Relaxed structures: ScTeI

Sheets with different numbers of (001) layers were taken from layered ScTeI, stacked as in the bulk. Indices refer to the conventional cell of the ordered crystal (Pmmn). Each sheet stands free in vacuum, and its atoms and in-plane lattice relaxed.

ScTeI (Pmmn), relaxed in HSE06+D3 (VASP):
{"group": "Pmmn", "origin": 2, "cell": {"a": 4.085, "b": 5.819, "c": 8.763}, "sites": [["I", "2b", 0.25, 0.75, 0.3601], ["Sc", "2a", 0.25, 0.25, 0.8722], ["Te", "2b", 0.25, 0.75, 0.8916]]}

ScTeI (Pmmn), relaxed in rVV10 (our DFT code):
{"group": "Pmmn", "origin": 2, "cell": {"a": 4.121, "b": 5.875, "c": 8.431}, "sites": [["I", "2b", 0.25, 0.75, 0.3752], ["Sc", "2a", 0.25, 0.25, 0.8696], ["Te", "2b", 0.25, 0.75, 0.8814]]}

ScTeI (Pmmn), relaxed in r2SCAN+D3(BJ) (our DFT code):
{"group": "Pmmn", "origin": 2, "cell": {"a": 4.086, "b": 5.818, "c": 8.506}, "sites": [["I", "2b", 0.25, 0.75, 0.3686], ["Sc", "2a", 0.25, 0.25, 0.8713], ["Te", "2b", 0.25, 0.75, 0.8851]]}

A sheet of ScTeI (Pmmn), 1 layer, relaxed in HSE06+D3 (VASP):
6
Lattice="4.0834 0 0 0 5.8042 0 0 0 19.3267" pbc="T T F"
I 0 2.902 6.469
Sc 2.042 2.902 8.515
Te 2.042 0 8.739
Te 0 2.902 10.588
Sc 0 0 10.812
I 2.042 0 12.858

A sheet of ScTeI (Pmmn), 1 layer, relaxed in rVV10 (our DFT code):
6
Lattice="4.1161 0 0 0 5.8533 0 0 0 19.3267" pbc="T T F"
I 0 2.927 6.466
Sc 2.058 2.927 8.534
Te 2.058 0 8.688
Te 0 2.927 10.638
Sc 0 0 10.793
I 2.058 0 12.861

A sheet of ScTeI (Pmmn), 1 layer, relaxed in r2SCAN+D3(BJ) (our DFT code):
6
Lattice="4.0862 0 0 0 5.8029 0 0 0 19.3267" pbc="T T F"
I 0 2.901 6.488
Sc 2.043 2.901 8.538
Te 2.043 0 8.713
Te 0 2.901 10.614
Sc 0 0 10.789
I 2.043 0 12.839

A sheet of ScTeI (Pmmn), 2 layers, relaxed in HSE06+D3 (VASP):
12
Lattice="4.0839 0 0 0 5.8099 0 0 0 27.7582" pbc="T T F"
I 0 2.905 6.277
Sc 2.042 2.905 8.322
Te 2.042 0 8.524
Te 0 2.905 10.397
Sc 0 0 10.595
I 2.042 0 12.632
I 0 2.905 15.126
Sc 2.042 2.905 17.163
Te 2.042 0 17.362
Te 0 2.905 19.234
Sc 0 0 19.436
I 2.042 0 21.481

A sheet of ScTeI (Pmmn), 2 layers, relaxed in rVV10 (our DFT code):
12
Lattice="4.1179 0 0 0 5.8655 0 0 0 27.7582" pbc="T T F"
I 0 2.933 6.47
Sc 2.059 2.933 8.538
Te 2.059 0 8.666
Te 0 2.933 10.644
Sc 0 0 10.765
I 2.059 0 12.829
I 0 2.933 14.929
Sc 2.059 2.933 16.994
Te 2.059 0 17.114
Te 0 2.933 19.092
Sc 0 0 19.22
I 2.059 0 21.288

A sheet of ScTeI (Pmmn), 2 layers, relaxed in r2SCAN+D3(BJ) (our DFT code):
12
Lattice="4.0862 0 0 0 5.8102 0 0 0 27.7582" pbc="T T F"
I 0 2.905 6.449
Sc 2.043 2.905 8.499
Te 2.043 0 8.648
Te 0 2.905 10.577
Sc 0 0 10.72
I 2.043 0 12.76
I 0 2.905 14.999
Sc 2.043 2.905 17.039
Te 2.043 0 17.182
Te 0 2.905 19.11
Sc 0 0 19.259
I 2.043 0 21.31

A sheet of ScTeI (Pmmn), 3 layers, relaxed in HSE06+D3 (VASP):
18
Lattice="4.0844 0 0 0 5.8123 0 0 0 36.1898" pbc="T T F"
I 0 2.906 6.096
Sc 2.042 2.906 8.142
Te 2.042 0 8.342
Te 0 2.906 10.216
Sc 0 0 10.412
I 2.042 0 12.449
I 0 2.906 14.934
Sc 2.042 2.906 16.971
Te 2.042 0 17.147
Te 0 2.906 19.043
Sc 0 0 19.219
I 2.042 0 21.255
I 0 2.906 23.741
Sc 2.042 2.906 25.778
Te 2.042 0 25.974
Te 0 2.906 27.848
Sc 0 0 28.048
I 2.042 0 30.093

A sheet of ScTeI (Pmmn), 3 layers, relaxed in rVV10 (our DFT code):
18
Lattice="4.1205 0 0 0 5.8717 0 0 0 36.1898" pbc="T T F"
I 0 2.936 6.514
Sc 2.06 2.936 8.581
Te 2.06 0 8.704
Te 0 2.936 10.686
Sc 0 0 10.801
I 2.06 0 12.863
I 0 2.936 14.937
Sc 2.06 2.936 17
Te 2.06 0 17.091
Te 0 2.936 19.098
Sc 0 0 19.19
I 2.06 0 21.252
I 0 2.936 23.327
Sc 2.06 2.936 25.389
Te 2.06 0 25.504
Te 0 2.936 27.486
Sc 0 0 27.608
I 2.06 0 29.675

A sheet of ScTeI (Pmmn), 3 layers, relaxed in r2SCAN+D3(BJ) (our DFT code):
18
Lattice="4.0865 0 0 0 5.8126 0 0 0 36.1898" pbc="T T F"
I 0 2.906 6.412
Sc 2.043 2.906 8.462
Te 2.043 0 8.611
Te 0 2.906 10.54
Sc 0 0 10.682
I 2.043 0 12.722
I 0 2.906 14.958
Sc 2.043 2.906 16.998
Te 2.043 0 17.118
Te 0 2.906 19.072
Sc 0 0 19.191
I 2.043 0 21.231
I 0 2.906 23.468
Sc 2.043 2.906 25.508
Te 2.043 0 25.65
Te 0 2.906 27.579
Sc 0 0 27.727
I 2.043 0 29.777
